Relaxed point defects in Ge2CdLi4TeSe6 (Cc)

Each is one defect in a periodic cell, named by the atoms that it adds and removes. Nearby atoms may have rearranged, and its site needn't be the most stable one. Unless it was free, the lattice is the bulk crystal's, which may come from another functional.

One Se vacancy (Cd4Ge8Li16Se23Te4, charge +2), loosely relaxed in r2SCAN:
55
Lattice="-9.1466 3.5897 -0.0128 0.6068 0 -10.7825 -9.1466 -10.7691 -0.0128" pbc="T T T"
Ge -8.527 -2.339 -10.746
Se -4.967 -6.192 -10.52
Se -5.201 1.049 -10.421
Ge -13.63 -4.834 -10.098
Ge -4.554 -1.145 -10.074
Se -10.41 -8.401 -9.791
Se -10.324 -1.222 -9.724
Li -9.866 1.329 -9.3
Li -9.745 -6.054 -9.163
Te -15.736 -6.051 -9.098
Te -6.59 -2.392 -8.983
Li -5.854 -4.991 -8.511
Se -12.004 -5.143 -8.393
Se -2.937 -1.493 -8.384
Li -6.092 1.953 -8.24
Cd -11.372 -2.691 -7.761
Cd -2.256 0.961 -7.71
Se -8.295 1.17 -7.321
Se -7.877 -5.92 -6.992
Li -7.494 -8.532 -6.664
Se -13.377 -8.368 -6.617
Se -4.154 -4.804 -6.583
Li -7.463 -1.054 -6.601
Li -12.81 -5.919 -6.128
Li -3.655 -2.228 -6.061
Se -9.473 -9.787 -5.892
Se -9.471 -2.533 -5.863
Ge -5.825 -6.046 -5.519
Ge -8.92 2.333 -5.425
Ge -8.934 -4.691 -5.192
Se -14.706 -4.679 -5.062
Se -5.535 -0.987 -5.002
Ge -4.937 1.238 -4.676
Se -10.761 -5.982 -4.506
Se -10.811 1.256 -4.464
Li -10.245 -8.487 -3.908
Li -10.123 -1.086 -3.89
Te -6.899 -4.651 -3.567
Te -6.995 2.495 -3.623
Se -12.449 -9.231 -2.985
Li -15.649 -5.515 -2.873
Li -6.338 -1.84 -2.814
Cd -2.497 -0.896 -2.357
Cd -11.233 -5.451 -1.985
Se -8.672 -8.203 -1.921
Se -8.599 -1.224 -1.919
Se -13.666 -6.037 -1.267
Li -7.752 1.078 -1.255
Li -7.547 -6.121 -1.22
Se -4.487 -2.344 -1.224
Li -13.037 -8.472 -0.626
Se -9.679 2.629 -0.568
Li -12.907 -1.02 -0.393
Se -9.435 -4.679 -0.307
Ge -9.192 -9.491 -0.044

One Se vacancy (Cd4Ge8Li16Se23Te4, charge -2), relaxed in r2SCAN:
55
Lattice="-9.1466 3.5897 -0.0128 0.6068 0 -10.7825 -9.1466 -10.7691 -0.0128" pbc="T T T"
Ge -8.532 -2.454 -10.618
Se -5.154 -6.088 -10.436
Se -5.065 1.351 -10.364
Ge -13.672 -4.705 -10.085
Ge -4.869 -1.157 -10.122
Se -10.41 -8.44 -9.81
Li -10.377 -5.944 -9.826
Se -10.445 -1.288 -9.831
Li -10.006 1.239 -9.245
Te -15.778 -5.893 -8.985
Te -6.985 -2.922 -8.64
Se -3.026 -1.522 -8.367
Se -12.088 -4.965 -8.319
Li -6.049 2.125 -8.272
Li -6.03 -5.373 -8.25
Cd -2.306 0.852 -7.756
Cd -11.227 -2.499 -7.591
Se -8.202 1.195 -7.381
Se -13.344 -8.379 -6.583
Se -4.242 -4.797 -6.577
Li -7.595 -1.14 -6.59
Li -7.479 -8.338 -6.523
Li -3.583 -2.309 -6.067
Li -12.732 -5.936 -6.007
Se -9.446 -9.759 -5.912
Ge -8.7 -4.969 -5.757
Se -9.451 -2.626 -5.667
Ge -8.849 2.338 -5.468
Se -14.654 -4.556 -5.024
Se -5.535 -1.025 -5.027
Ge -4.891 1.173 -4.667
Se -10.642 -6.04 -4.598
Ge -4.887 -5.908 -4.588
Se -10.661 1.202 -4.47
Li -10.226 -8.416 -3.86
Te -6.942 -4.66 -3.639
Li -10.067 -1.217 -3.615
Te -6.933 2.475 -3.622
Se -12.385 -9.338 -2.99
Se -12.35 -2.15 -2.941
Li -15.447 -5.592 -2.849
Li -6.245 -2.026 -2.806
Cd -11.481 -4.599 -2.583
Cd -2.441 -1.034 -2.333
Se -8.514 -8.343 -1.931
Se -8.377 -1.175 -1.672
Li -7.664 -6.056 -1.309
Se -4.346 -2.404 -1.286
Se -13.515 -5.888 -1.211
Li -7.617 1.17 -1.075
Li -12.979 -8.362 -0.717
Li -12.998 -1.17 -0.692
Se -9.652 -4.638 -0.643
Se -9.642 2.602 -0.478
Ge -9.157 -9.508 -0.018

One Se vacancy (Cd4Ge8Li16Se23Te4, charge +1, atomic moments summing to 0.6 μB), relaxed in r2SCAN:
55
Lattice="-9.1466 3.5897 -0.0128 0.6068 0 -10.7825 -9.1466 -10.7691 -0.0128" pbc="T T T"
Ge -8.534 -2.337 -10.75
Se -4.995 -6.203 -10.545
Se -5.205 1.057 -10.414
Ge -13.633 -4.827 -10.089
Ge -4.567 -1.143 -10.062
Se -10.404 -8.384 -9.804
Se -10.338 -1.226 -9.735
Li -9.88 1.305 -9.291
Te -15.736 -6.056 -9.098
Li -9.745 -6.027 -9.094
Te -6.592 -2.409 -8.983
Li -5.876 -5.053 -8.498
Se -12.012 -5.131 -8.387
Se -2.935 -1.464 -8.38
Li -6.085 1.973 -8.239
Cd -11.347 -2.68 -7.717
Cd -2.232 0.983 -7.711
Se -8.284 1.188 -7.322
Se -7.914 -5.959 -7.089
Li -7.454 -8.488 -6.661
Se -13.367 -8.37 -6.617
Se -4.132 -4.803 -6.646
Li -7.499 -1.066 -6.594
Li -12.781 -5.919 -6.107
Li -3.665 -2.302 -6.082
Se -9.451 -9.768 -5.888
Se -9.469 -2.526 -5.844
Ge -5.832 -6.033 -5.512
Ge -8.915 2.346 -5.421
Ge -8.85 -4.714 -5.177
Se -14.666 -4.707 -5.081
Se -5.529 -1.002 -5.019
Ge -4.936 1.22 -4.688
Se -10.773 -5.974 -4.5
Se -10.809 1.264 -4.471
Li -10.261 -8.443 -3.913
Li -10.131 -1.099 -3.908
Te -6.989 2.485 -3.614
Te -6.805 -4.628 -3.448
Se -12.452 -9.254 -2.987
Li -15.603 -5.492 -2.903
Li -6.387 -1.885 -2.848
Cd -2.511 -0.92 -2.35
Cd -11.245 -5.405 -2.027
Se -8.654 -8.238 -1.933
Se -8.619 -1.186 -1.907
Se -13.663 -6.038 -1.254
Li -7.592 -6.106 -1.242
Se -4.518 -2.339 -1.22
Li -7.759 1.09 -1.241
Li -13.037 -8.467 -0.632
Se -9.695 2.624 -0.554
Li -12.932 -1.035 -0.407
Se -9.483 -4.673 -0.284
Ge -9.185 -9.493 -0.041

One Te vacancy (Cd4Ge8Li16Se24Te3, charge +2), loosely relaxed in r2SCAN:
55
Lattice="-9.1466 3.5897 -0.0128 0.6068 0 -10.7825 -9.1466 -10.7691 -0.0128" pbc="T T T"
Se -5.188 1.069 -10.366
Se -5.294 -6.229 -10.341
Ge -13.208 -4.522 -10.224
Ge -4.626 -1.173 -10.061
Se -10.463 -1.256 -9.851
Se -10.371 -8.405 -9.742
Li -9.795 -5.884 -9.301
Li -9.938 1.2 -9.25
Te -6.649 -2.464 -9.008
Se -11.986 -5.009 -8.362
Se -2.982 -1.529 -8.385
Li -6.008 -5.131 -8.14
Li -6.005 1.676 -8.087
Cd -11.22 -2.5 -7.628
Cd -2.228 0.849 -7.645
Se -8.205 -6.01 -7.344
Se -8.276 1.111 -7.322
Se -13.304 -8.4 -6.585
Li -7.401 -1.115 -6.58
Se -4.145 -4.809 -6.536
Li -7.476 -8.191 -6.404
Se -9.35 -9.797 -5.959
Li -12.757 -5.955 -6.023
Li -3.578 -2.347 -6.04
Se -9.324 -2.574 -5.81
Ge -8.833 -4.841 -5.435
Ge -8.863 2.314 -5.431
Se -14.605 -4.64 -4.988
Se -5.442 -1.032 -4.987
Ge -4.863 -6.004 -4.631
Ge -4.89 1.193 -4.645
Se -10.701 -5.968 -4.519
Se -10.714 1.202 -4.481
Li -10.287 -8.453 -4.012
Li -10.246 -1.242 -3.818
Te -6.918 -4.713 -3.631
Te -6.936 2.482 -3.631
Se -12.405 -9.295 -2.938
Li -15.502 -5.615 -2.863
Se -12.428 -2.123 -2.898
Li -6.447 -1.957 -2.866
Cd -11.481 -4.53 -2.46
Cd -2.635 -1.069 -2.449
Se -8.61 -8.344 -2.007
Se -8.595 -1.104 -1.897
Li -7.764 -6.06 -1.323
Li -7.653 1.103 -1.272
Se -13.578 -5.945 -1.201
Se -4.591 -2.374 -1.203
Li -13.029 -8.437 -0.599
Li -13.1 -1.188 -0.622
Se -9.734 2.549 -0.559
Se -9.653 -4.59 -0.538
Ge -9.676 -9.551 -0.426
Ge -9.186 -2.325 -0.021

One Te vacancy (Cd4Ge8Li16Se24Te3, charge -2), relaxed in r2SCAN:
55
Lattice="-9.1466 3.5897 -0.0128 0.6068 0 -10.7825 -9.1466 -10.7691 -0.0128" pbc="T T T"
Ge -8.243 -9.504 -10.517
Se -5.192 1.066 -10.473
Se -5.203 -6.209 -10.381
Ge -4.578 -1.147 -10.075
Se -10.438 -8.387 -9.929
Ge -14.105 -5.014 -9.866
Se -10.426 -1.233 -9.877
Li -9.94 1.259 -9.344
Li -9.99 -5.997 -9.235
Te -6.634 -2.414 -9.03
Se -2.961 -1.401 -8.355
Li -6.01 -5.151 -8.312
Se -12.076 -5.057 -8.334
Li -6.023 1.925 -8.248
Cd -11.294 -9.66 -7.856
Cd -11.329 -2.678 -7.778
Se -8.25 1.215 -7.364
Se -8.196 -5.991 -7.344
Li -7.453 -1.056 -6.653
Se -13.347 -8.372 -6.605
Se -4.159 -4.786 -6.588
Li -7.439 -8.229 -6.548
Li -12.647 -5.895 -6.087
Li -3.592 -2.317 -6.054
Se -9.379 -9.744 -5.936
Se -9.363 -2.565 -5.911
Ge -8.858 -4.83 -5.433
Ge -8.861 2.366 -5.433
Se -14.603 -4.633 -5.04
Se -5.519 -1.029 -5.04
Ge -4.865 -5.996 -4.682
Ge -4.893 1.192 -4.671
Se -10.717 1.243 -4.482
Se -10.695 -5.927 -4.44
Li -10.221 -1.244 -3.885
Li -10.169 -8.402 -3.84
Te -6.917 -4.733 -3.629
Te -6.93 2.505 -3.634
Se -12.383 -9.359 -3.01
Se -12.388 -2.151 -2.976
Li -6.327 -2.03 -2.866
Li -15.53 -5.455 -2.8
Cd -11.719 -4.662 -2.249
Cd -2.362 -0.995 -2.24
Se -8.525 -1.236 -1.966
Se -8.604 -8.388 -1.912
Li -7.816 1.067 -1.257
Li -7.713 -6.188 -1.199
Se -13.706 -5.985 -1.196
Se -4.483 -2.376 -1.182
Li -12.998 -8.352 -0.719
Li -13.117 -1.333 -0.641
Se -9.673 -4.63 -0.493
Se -9.631 2.562 -0.477
Ge -9.198 -2.377 -0.048

One Te vacancy (Cd4Ge8Li16Se24Te3, charge +1, atomic moments summing to 0.6 μB), loosely relaxed in r2SCAN:
55
Lattice="-9.1466 3.5897 -0.0128 0.6068 0 -10.7825 -9.1466 -10.7691 -0.0128" pbc="T T T"
Se -5.228 -6.216 -10.352
Se -5.132 1.079 -10.387
Ge -4.607 -1.173 -10.07
Ge -13.718 -4.845 -9.999
Se -10.341 -8.368 -9.754
Se -10.448 -1.224 -9.835
Li -9.815 -5.798 -9.298
Li -9.925 1.216 -9.247
Te -6.645 -2.426 -9.002
Se -11.999 -5.064 -8.354
Se -2.962 -1.491 -8.381
Li -6.024 -5.153 -8.23
Li -5.955 1.709 -8.111
Cd -11.292 -2.606 -7.697
Cd -2.218 0.905 -7.662
Se -8.215 -6.008 -7.33
Se -8.232 1.15 -7.343
Se -13.292 -8.372 -6.564
Se -4.165 -4.812 -6.574
Li -7.426 -1.105 -6.584
Li -7.445 -8.184 -6.426
Li -12.675 -5.88 -6.068
Li -3.584 -2.364 -6.062
Se -9.341 -9.78 -5.955
Se -9.353 -2.581 -5.859
Ge -8.85 -4.839 -5.419
Ge -8.846 2.327 -5.44
Se -14.585 -4.63 -4.998
Se -5.453 -1.042 -4.994
Ge -4.866 -5.985 -4.652
Ge -4.872 1.18 -4.648
Se -10.707 -5.939 -4.455
Se -10.696 1.18 -4.514
Li -10.281 -8.421 -4.002
Li -10.205 -1.274 -3.836
Te -6.928 -4.735 -3.617
Te -6.913 2.493 -3.635
Se -12.377 -9.355 -2.95
Se -12.408 -2.102 -2.942
Li -6.441 -1.99 -2.857
Li -15.435 -5.595 -2.841
Cd -2.635 -1.129 -2.46
Cd -11.621 -4.555 -2.355
Se -8.581 -8.322 -2.004
Se -8.57 -1.058 -1.895
Li -7.633 1.147 -1.255
Se -13.592 -5.972 -1.192
Li -7.723 -6.043 -1.198
Se -4.575 -2.422 -1.186
Li -13.005 -8.372 -0.658
Se -9.651 -4.538 -0.555
Li -13.083 -1.308 -0.618
Se -9.731 2.56 -0.566
Ge -9.654 -9.532 -0.434
Ge -9.187 -2.289 -0.025

One Te vacancy (Cd4Ge8Li16Se24Te3, charge -1, atomic moments summing to 0.7 μB), loosely relaxed in r2SCAN:
55
Lattice="-9.1466 3.5897 -0.0128 0.6068 0 -10.7825 -9.1466 -10.7691 -0.0128" pbc="T T T"
Ge -8.149 -9.448 -10.668
Se -5.288 -6.192 -10.412
Se -5.133 1.068 -10.447
Ge -4.556 -1.156 -10.065
Ge -14.14 -4.945 -10.034
Se -10.266 -8.394 -9.877
Se -10.441 -1.242 -9.861
Li -9.915 1.266 -9.334
Li -10.04 -5.957 -9.225
Te -6.63 -2.424 -9.028
Se -12.259 -5.096 -8.403
Li -6.071 -5.162 -8.275
Se -2.936 -1.421 -8.349
Li -5.991 1.798 -8.193
Cd -11.24 -9.709 -7.841
Cd -11.412 -2.708 -7.803
Se -8.274 -5.991 -7.33
Se -8.254 1.184 -7.348
Se -13.299 -8.405 -6.605
Se -4.185 -4.789 -6.598
Li -7.475 -1.089 -6.625
Li -7.486 -8.185 -6.456
Li -12.681 -5.928 -6.077
Li -3.566 -2.324 -6.037
Se -9.36 -9.766 -5.915
Se -9.443 -2.575 -5.934
Ge -8.894 -4.813 -5.42
Ge -8.846 2.343 -5.421
Se -14.601 -4.623 -5.046
Se -5.502 -1.046 -5.034
Ge -4.888 -5.985 -4.683
Ge -4.866 1.168 -4.671
Se -10.725 -5.923 -4.419
Se -10.703 1.251 -4.435
Li -10.214 -8.416 -3.889
Li -10.234 -1.242 -3.876
Te -6.93 -4.681 -3.635
Te -6.906 2.479 -3.63
Se -12.375 -9.346 -2.986
Se -12.42 -2.136 -2.967
Li -15.515 -5.516 -2.876
Li -6.301 -1.985 -2.834
Cd -11.725 -4.622 -2.256
Cd -2.311 -0.962 -2.212
Se -8.56 -8.345 -2
Se -8.533 -1.228 -1.953
Li -7.776 -6.104 -1.277
Li -7.739 1.056 -1.253
Se -13.727 -6.017 -1.207
Se -4.431 -2.36 -1.177
Li -12.91 -8.388 -0.654
Li -13.115 -1.315 -0.639
Se -9.722 -4.622 -0.468
Se -9.521 2.615 -0.448
Ge -9.204 -2.369 -0.037

One Li vacancy (Cd4Ge8Li15Se24Te4, charge -1), loosely relaxed in r2SCAN:
55
Lattice="-9.1466 3.5897 -0.0128 0.6068 0 -10.7825 -9.1466 -10.7691 -0.0128" pbc="T T T"
Se -5.264 -6.167 -10.458
Se -5.175 1.056 -10.392
Ge -13.715 -4.722 -10.074
Ge -4.593 -1.171 -10.053
Se -10.443 -1.258 -9.861
Se -10.42 -8.42 -9.815
Li -9.842 -5.917 -9.379
Li -9.928 1.215 -9.277
Te -15.746 -6.069 -9.036
Te -6.645 -2.442 -9.023
Se -12.04 -5.065 -8.405
Se -2.953 -1.459 -8.351
Li -6.039 -5.2 -8.286
Li -6.063 2.01 -8.234
Cd -11.309 -2.623 -7.711
Cd -2.16 0.988 -7.7
Se -8.246 -5.994 -7.334
Se -8.26 1.18 -7.315
Se -13.339 -8.421 -6.578
Li -7.418 -8.266 -6.65
Se -4.192 -4.82 -6.581
Li -7.435 -1.09 -6.622
Li -12.711 -5.927 -6.094
Li -3.598 -2.357 -6.042
Se -9.383 -9.742 -5.852
Se -9.362 -2.587 -5.864
Ge -8.845 -4.855 -5.398
Ge -8.873 2.357 -5.408
Se -14.612 -4.659 -5.052
Se -5.503 -1.059 -4.983
Ge -4.915 -6.015 -4.66
Ge -4.895 1.164 -4.64
Se -10.744 -5.937 -4.48
Se -10.724 1.235 -4.446
Li -10.181 -8.381 -3.793
Li -10.223 -1.25 -3.846
Te -6.924 2.514 -3.618
Te -6.989 -4.893 -3.541
Se -12.399 -9.323 -2.957
Se -12.414 -2.146 -2.97
Li -6.421 -2.136 -2.856
Li -15.534 -5.397 -2.808
Cd -11.559 -4.584 -2.291
Cd -2.472 -1.005 -2.288
Se -8.54 -1.128 -1.926
Se -8.573 -8.198 -1.838
Se -13.633 -5.943 -1.211
Se -4.509 -2.378 -1.182
Li -7.717 1.118 -1.236
Li -13.021 -8.391 -0.65
Se -9.505 -4.615 -0.614
Li -13.1 -1.294 -0.65
Se -9.664 2.589 -0.492
Ge -9.197 -2.367 -0.063
Ge -9.161 -9.489 -0.04

One Cd vacancy (Cd3Ge8Li16Se24Te4, charge -2), loosely relaxed in r2SCAN:
55
Lattice="-9.1466 3.5897 -0.0128 0.6068 0 -10.7825 -9.1466 -10.7691 -0.0128" pbc="T T T"
Ge -8.578 -9.539 -10.788
Se -5.207 -6.177 -10.411
Se -5.183 1.052 -10.405
Ge -13.652 -4.783 -10.041
Ge -4.588 -1.177 -10.043
Se -10.398 -8.353 -9.843
Se -10.375 -1.305 -9.78
Li -9.945 1.124 -9.285
Li -9.902 -5.799 -9.223
Te -15.764 -6.073 -9.052
Te -6.622 -2.462 -9.048
Se -12.103 -5.056 -8.374
Se -2.928 -1.407 -8.353
Li -5.958 -5.217 -8.175
Li -6.042 2.013 -8.232
Cd -11.319 -9.72 -7.738
Se -8.208 -6.002 -7.304
Se -8.236 1.178 -7.318
Se -13.327 -8.353 -6.562
Li -7.385 -8.25 -6.624
Se -4.1 -4.848 -6.564
Li -7.539 -1.169 -6.595
Li -12.708 -5.803 -6.074
Li -3.621 -2.431 -6.082
Se -9.5 -2.613 -6.003
Se -9.375 -9.739 -5.881
Ge -8.872 -4.745 -5.441
Ge -8.882 2.352 -5.427
Se -14.631 -4.597 -4.993
Se -5.489 -1.05 -5.042
Ge -4.87 -5.932 -4.692
Ge -4.897 1.167 -4.669
Se -10.707 -5.943 -4.463
Se -10.725 1.226 -4.469
Li -10.206 -1.325 -3.951
Li -10.244 -8.384 -3.863
Te -6.958 -4.753 -3.57
Te -6.935 2.482 -3.628
Se -12.414 -9.347 -2.962
Li -15.501 -5.529 -2.857
Se -12.412 -2.097 -2.932
Li -6.346 -2.085 -2.885
Cd -11.611 -4.555 -2.363
Cd -2.483 -1.036 -2.319
Se -8.492 -1.169 -2.005
Se -8.574 -8.383 -1.931
Li -7.751 -6.115 -1.221
Se -13.643 -5.954 -1.241
Se -4.492 -2.391 -1.17
Li -7.741 1.077 -1.245
Li -13.03 -8.377 -0.652
Li -12.967 -1.288 -0.56
Se -9.656 -4.572 -0.543
Se -9.702 2.559 -0.482
Ge -9.208 -2.279 -0.075

One Cd vacancy (Cd3Ge8Li16Se24Te4, charge -1, atomic moments summing to 0.6 μB), relaxed in r2SCAN:
55
Lattice="-9.1466 3.5897 -0.0128 0.6068 0 -10.7825 -9.1466 -10.7691 -0.0128" pbc="T T T"
Ge -8.564 -9.53 -10.788
Se -5.21 -6.168 -10.462
Se -5.183 1.04 -10.405
Ge -13.657 -4.767 -10.056
Ge -4.583 -1.179 -10.027
Se -10.396 -8.362 -9.839
Se -10.367 -1.305 -9.799
Li -9.936 1.158 -9.258
Li -9.897 -5.828 -9.222
Te -15.747 -6.061 -9.039
Te -6.616 -2.478 -9.013
Se -12.071 -4.889 -8.379
Se -2.932 -1.423 -8.336
Li -5.945 -5.231 -8.225
Li -6.046 1.997 -8.235
Cd -11.314 -9.733 -7.736
Se -8.189 -5.993 -7.318
Se -8.245 1.187 -7.316
Se -13.33 -8.357 -6.583
Li -7.394 -8.254 -6.612
Li -7.598 -1.144 -6.583
Se -4.126 -4.833 -6.535
Li -12.685 -5.809 -6.09
Se -9.627 -2.65 -6.088
Li -3.599 -2.378 -6.043
Se -9.375 -9.737 -5.883
Ge -8.894 -4.754 -5.467
Ge -8.883 2.359 -5.421
Se -14.62 -4.612 -4.983
Se -5.53 -1.042 -5.042
Ge -4.908 1.175 -4.682
Ge -4.859 -5.972 -4.648
Se -10.693 -5.957 -4.459
Se -10.72 1.228 -4.452
Li -10.198 -1.3 -3.966
Li -10.25 -8.418 -3.866
Te -6.936 -4.675 -3.633
Te -6.937 2.474 -3.627
Se -12.424 -9.349 -2.977
Se -12.386 -2.113 -2.93
Li -15.505 -5.568 -2.848
Li -6.32 -2.019 -2.841
Cd -11.614 -4.582 -2.352
Cd -2.474 -1.021 -2.305
Se -8.527 -1.189 -1.977
Se -8.571 -8.389 -1.941
Li -7.746 -6.126 -1.264
Se -13.634 -5.971 -1.223
Se -4.48 -2.396 -1.15
Li -7.744 1.074 -1.239
Li -13.022 -8.41 -0.656
Li -12.978 -1.288 -0.572
Se -9.647 -4.613 -0.543
Se -9.692 2.566 -0.47
Ge -9.178 -2.344 -0.047

One Ge vacancy (Cd4Ge7Li16Se24Te4, charge -4), loosely relaxed in r2SCAN:
55
Lattice="-9.1466 3.5897 -0.0128 0.6068 0 -10.7825 -9.1466 -10.7691 -0.0128" pbc="T T T"
Se -5.258 1.02 -10.39
Se -5.273 -6.144 -10.314
Ge -13.712 -4.714 -10.116
Se -10.372 -8.325 -9.972
Ge -4.613 -1.22 -10.05
Se -10.281 -1.244 -9.802
Li -9.888 1.196 -9.324
Li -9.767 -5.822 -9.238
Te -6.469 -2.801 -9.058
Te -15.814 -6.023 -9.029
Se -12.019 -4.991 -8.459
Se -2.836 -1.321 -8.466
Li -6.078 2.07 -8.257
Cd -11.287 -9.658 -7.849
Cd -11.475 -2.428 -7.6
Se -8.23 1.162 -7.333
Se -8.229 -5.878 -7.24
Se -4.237 -4.444 -7.065
Li -7.591 -8.288 -6.686
Li -7.484 -1.249 -6.713
Se -13.325 -8.414 -6.635
Li -3.514 -2.334 -6.198
Li -12.738 -5.888 -6.131
Li -5.715 -6.116 -6.003
Se -9.478 -9.768 -5.885
Se -9.467 -2.542 -5.798
Se -14.767 -4.907 -5.396
Ge -8.891 2.34 -5.426
Ge -8.88 -4.804 -5.249
Se -5.472 -1.098 -5.084
Ge -4.919 1.13 -4.726
Se -10.726 1.174 -4.499
Se -10.846 -5.885 -4.398
Li -10.295 -8.304 -3.862
Te -6.806 -4.9 -3.733
Li -10.365 -1.327 -3.723
Te -6.916 2.467 -3.671
Li -15.345 -5.085 -3.082
Se -12.456 -9.373 -2.988
Li -6.404 -2.295 -2.947
Se -12.583 -1.939 -2.897
Cd -11.698 -4.251 -2.399
Cd -2.533 -1.085 -2.375
Se -8.526 -8.304 -2.03
Se -8.451 -1.194 -1.983
Li -7.677 -5.956 -1.329
Se -13.688 -5.914 -1.279
Li -7.729 1.061 -1.322
Se -4.491 -2.422 -1.176
Li -13.102 -8.355 -0.709
Se -9.694 -4.57 -0.557
Se -9.664 2.596 -0.588
Li -12.964 -1.345 -0.547
Ge -9.11 -9.494 -0.12
Ge -9.052 -2.345 -0.024

One Ge vacancy (Cd4Ge7Li16Se24Te4, charge -3, atomic moments summing to 0.6 μB), loosely relaxed in r2SCAN:
55
Lattice="-9.1466 3.5897 -0.0128 0.6068 0 -10.7825 -9.1466 -10.7691 -0.0128" pbc="T T T"
Ge -8.502 -2.363 -10.785
Se -5.181 1.102 -10.35
Se -5.238 -6.092 -10.124
Ge -13.722 -4.716 -10.063
Ge -4.615 -1.156 -10.056
Se -10.366 -8.422 -9.99
Se -10.333 -1.288 -9.753
Li -9.826 -5.918 -9.388
Li -9.907 1.201 -9.329
Te -6.544 -2.589 -9.009
Te -15.829 -5.952 -8.944
Se -11.982 -5.064 -8.477
Se -2.919 -1.432 -8.397
Li -6.086 2.131 -8.21
Cd -11.303 -9.745 -7.847
Cd -11.358 -2.593 -7.571
Li -5.851 -6.356 -7.304
Se -8.414 -5.884 -7.295
Se -8.256 1.211 -7.315
Se -4.161 -4.664 -6.743
Li -7.492 -1.146 -6.65
Se -13.304 -8.431 -6.618
Li -7.79 -8.226 -6.589
Li -12.719 -5.905 -6.138
Li -3.559 -2.347 -6.063
Se -9.575 -9.778 -5.804
Se -14.743 -4.755 -5.686
Se -9.434 -2.539 -5.741
Ge -8.9 2.351 -5.387
Ge -8.837 -4.803 -5.232
Se -5.505 -1.073 -5.008
Ge -4.902 1.153 -4.694
Se -10.831 -5.856 -4.375
Se -10.707 1.161 -4.433
Li -10.293 -8.277 -3.776
Te -6.693 -4.944 -3.831
Te -6.895 2.534 -3.658
Li -10.349 -1.333 -3.626
Li -15.327 -5.2 -3.348
Se -12.454 -9.345 -2.947
Li -6.449 -2.325 -2.899
Se -12.573 -1.932 -2.869
Cd -11.664 -4.244 -2.354
Cd -2.519 -1.051 -2.337
Se -8.44 -8.29 -2.013
Se -8.45 -1.147 -1.881
Li -7.524 -5.948 -1.351
Se -13.71 -5.839 -1.274
Li -7.662 1.116 -1.272
Se -4.521 -2.38 -1.168
Li -13.095 -8.289 -0.7
Se -9.616 -4.589 -0.591
Li -12.976 -1.33 -0.559
Se -9.641 2.57 -0.573
Ge -9.049 -9.523 -0.122

One interstitial Se atom (Cd4Ge8Li16Se25Te4, charge -2), loosely relaxed in r2SCAN:
57
Lattice="-9.1466 3.5897 -0.0128 0.6068 0 -10.7825 -9.1466 -10.7691 -0.0128" pbc="T T T"
Ge -8.47 -2.342 -10.731
Se -4.905 -6.234 -10.369
Se -5.272 0.861 -10.257
Ge -13.409 -4.908 -10.157
Se -11.101 -8.358 -10.091
Ge -4.642 -1.376 -10.005
Te -14.981 -6.895 -9.821
Se -10.308 -1.185 -9.794
Se -7.765 -7.959 -9.313
Li -9.79 -6.196 -9.323
Li -9.905 1.309 -9.19
Te -6.64 -2.696 -8.877
Se -11.809 -5.013 -8.383
Li -6.027 -5.418 -8.263
Se -2.97 -1.553 -8.282
Li -6.025 1.879 -8.041
Cd -2.288 0.98 -7.884
Cd -11.231 -2.565 -7.671
Se -8.29 -5.911 -7.219
Se -8.283 1.175 -7.235
Li -7.509 -8.288 -6.767
Se -4.199 -4.804 -6.591
Li -7.422 -1.103 -6.635
Se -13.33 -8.398 -6.501
Li -12.752 -5.842 -6.172
Se -9.481 -9.734 -5.993
Li -3.604 -2.358 -5.964
Se -9.354 -2.435 -5.752
Ge -8.939 2.414 -5.377
Ge -8.81 -4.712 -5.324
Se -14.68 -4.605 -5.079
Se -5.545 -1.052 -4.971
Ge -4.916 -5.976 -4.666
Ge -4.934 1.166 -4.605
Se -10.752 -5.816 -4.549
Se -10.759 1.311 -4.344
Li -10.465 -8.345 -4.028
Li -10.13 -1.107 -3.753
Te -6.976 2.528 -3.6
Te -6.919 -4.779 -3.445
Se -12.368 -2.008 -3.033
Se -12.531 -9.314 -2.866
Li -15.589 -5.412 -2.79
Li -6.332 -2.073 -2.79
Cd -11.367 -4.381 -2.446
Se -8.839 -8.293 -2.125
Cd -2.506 -0.944 -2.141
Se -8.446 -1.096 -1.825
Se -13.379 -5.72 -1.518
Se -4.449 -2.51 -1.172
Li -7.797 1.245 -1.085
Li -13.641 -8.213 -0.832
Li -7.784 -6.477 -0.672
Li -12.877 -1.301 -0.656
Se -9.576 -4.566 -0.518
Se -9.746 2.79 -0.329
Ge -9.611 -9.171 -0.081
